Relaxed surfaces of YPd4P2 (P42/mnm)

Miller indices refer to the conventional cell with roughly a = 7.7 Å, c = 3.8 Å. A slab's termination, or an adsorbate's site, needn't be the most stable one. Unless it was free, the lattice is the bulk crystal's, which may come from another functional.

A (211) slab with CO added as an adsorbate (1 C, 1 O, 16 P, 32 Pd and 8 Y atoms), relaxed in RPBE with the first 28 atoms held:
58
Lattice="8.6681 0 0 -3.4296 10.3907 0 0 0 24.7188" pbc="T T F"
Pd 1.991 9.89 6.349
P 4.513 1.702 6.532
P 0.242 1.56 6.734
Pd 2.329 2.582 7.014
Pd 3.851 7.532 7.097
Pd -0.207 3.802 7.402
Y 5.102 4.512 7.407
Pd -0.549 6.625 7.396
Pd 2.113 5.445 7.478
P 1.526 7.787 7.465
Y -0.688 9.799 7.452
Pd 6.653 1.774 7.616
Pd 5.045 9.967 7.821
P 6.031 7.575 7.868
Pd 4.079 1.657 8.967
Pd 2.393 9.605 9.087
P 2.801 3.831 9.151
P 7.129 3.615 9.363
Pd 6.651 6.032 9.707
Y 0.942 1.724 9.83
Pd 0.587 4.969 9.778
Pd 0.466 7.823 9.844
Y 3.502 6.836 9.947
Pd -2.282 8.83 10
P -0.175 10.15 10.299
Pd 4.89 4.05 10.406
P 4.279 9.82 10.476
Pd 6.453 1.611 10.555
Pd 2.302 3.981 11.617
P 1.077 6.242 11.743
Pd 3.881 1.574 11.829
P 5.444 5.95 11.928
Pd -1.086 7.199 12.185
Y -0.858 3.963 12.327
Y 1.829 9.195 12.282
Pd 8.23 0.854 12.479
Pd 4.892 8.353 12.453
Pd -1.325 9.997 12.561
P 1.67 2.021 12.911
Pd 3.072 6.378 13.012
P 5.967 1.776 13.07
Pd 4.724 3.97 13.207
Pd 0.393 6.04 14.253
P -0.66 8.376 14.309
Pd 2.124 3.815 14.519
Pd 6.65 0.18 14.733
P 3.854 8.231 14.728
Y 6.069 6.226 14.77
Y 3.715 1.103 14.94
Pd -2.702 9.406 15.037
Pd 6.455 3.054 15.138
Pd 1.526 8.449 15.079
Pd 0.363 1.774 15.154
P -0.16 4.116 15.396
P 4.27 3.953 15.629
Pd 3.313 6.122 15.78
C 1.389 0.444 16.298
O 2.364 0.578 17.008

A (211) slab with CO added as an adsorbate (1 C, 1 O, 16 P, 32 Pd and 8 Y atoms), relaxed in RPBE with the first 28 atoms held:
58
Lattice="8.6681 0 0 -3.4296 10.3907 0 0 0 24.7188" pbc="T T F"
Pd 1.991 9.89 6.349
P 4.513 1.702 6.532
P 0.242 1.56 6.734
Pd 2.329 2.582 7.014
Pd 3.851 7.532 7.097
Pd -0.207 3.802 7.402
Y 5.102 4.512 7.407
Pd -0.549 6.625 7.396
Pd 2.113 5.445 7.478
P 1.526 7.787 7.465
Y -0.688 9.799 7.452
Pd 6.653 1.774 7.616
Pd 5.045 9.967 7.821
P 6.031 7.575 7.868
Pd 4.079 1.657 8.967
Pd 2.393 9.605 9.087
P 2.801 3.831 9.151
P 7.129 3.615 9.363
Pd 6.651 6.032 9.707
Y 0.942 1.724 9.83
Pd 0.587 4.969 9.778
Pd 0.466 7.823 9.844
Y 3.502 6.836 9.947
Pd -2.282 8.83 10
P -0.175 10.15 10.299
Pd 4.89 4.05 10.406
P 4.279 9.82 10.476
Pd 6.453 1.611 10.555
Pd 2.303 3.992 11.621
P 1.073 6.241 11.747
Pd 3.882 1.578 11.819
P 5.443 5.951 11.929
Pd -1.085 7.205 12.189
Y -0.868 3.961 12.332
Y 1.845 9.199 12.276
Pd 8.214 0.852 12.497
Pd 4.899 8.358 12.458
Pd -1.327 10.004 12.536
P 1.647 2.032 12.89
Pd 3.071 6.39 13.006
P 5.949 1.777 13.09
Pd 4.715 3.973 13.211
Pd 0.387 6.05 14.262
P -0.66 8.395 14.317
Pd 2.109 3.814 14.526
P 3.872 8.254 14.735
Pd 6.654 0.195 14.76
Y 6.065 6.234 14.769
Y 3.647 1.064 14.852
Pd -2.682 9.451 15.041
Pd 1.532 8.469 15.071
Pd 0.36 1.802 15.206
Pd 6.43 3.054 15.158
P -0.184 4.129 15.401
P 4.244 3.94 15.629
Pd 3.314 6.125 15.77
C 1.039 0.413 16.548
O 1.374 0.413 17.68

A (211) slab (16 P, 32 Pd and 8 Y atoms), relaxed in RPBE with the first 28 atoms held:
56
Lattice="8.6681 0 0 -3.4296 10.3907 0 0 0 24.7188" pbc="T T F"
Pd 1.991 9.89 6.349
P 4.513 1.702 6.532
P 0.242 1.56 6.734
Pd 2.329 2.582 7.014
Pd 3.851 7.532 7.097
Pd -0.207 3.802 7.402
Y 5.102 4.512 7.407
Pd -0.549 6.625 7.396
Pd 2.113 5.445 7.478
P 1.526 7.787 7.465
Y -0.688 9.799 7.452
Pd 6.653 1.774 7.616
Pd 5.045 9.967 7.821
P 6.031 7.575 7.868
Pd 4.079 1.657 8.967
Pd 2.393 9.605 9.087
P 2.801 3.831 9.151
P 7.129 3.615 9.363
Pd 6.651 6.032 9.707
Y 0.942 1.724 9.83
Pd 0.587 4.969 9.778
Pd 0.466 7.823 9.844
Y 3.502 6.836 9.947
Pd -2.282 8.83 10
P -0.175 10.15 10.299
Pd 4.89 4.05 10.406
P 4.279 9.82 10.476
Pd 6.453 1.611 10.555
Pd 2.311 4.061 11.656
P 1.048 6.248 11.744
Pd 3.87 1.629 11.812
P 5.499 5.925 11.917
Pd -1.062 7.24 12.222
Y 1.825 9.23 12.277
Pd 8.179 0.718 12.441
Y -0.841 3.958 12.396
Pd 4.863 8.256 12.38
Pd -1.317 10.037 12.516
P 1.632 2.064 12.855
P 5.957 1.853 13.061
Pd 2.944 6.457 13.118
Pd 4.682 4.026 13.249
Pd 0.295 6.131 14.408
P -0.699 8.5 14.359
Pd 2.1 3.917 14.589
Pd 6.645 0.25 14.735
P 3.796 8.292 14.746
Y 3.656 1.183 14.817
Pd 0.3 1.884 14.82
Y 6.014 6.277 14.762
Pd -2.793 9.449 14.825
Pd 1.475 8.569 15.139
Pd 6.428 3.111 15.2
P -0.158 4.136 15.471
P 4.239 3.989 15.682
Pd 3.322 6.19 15.863
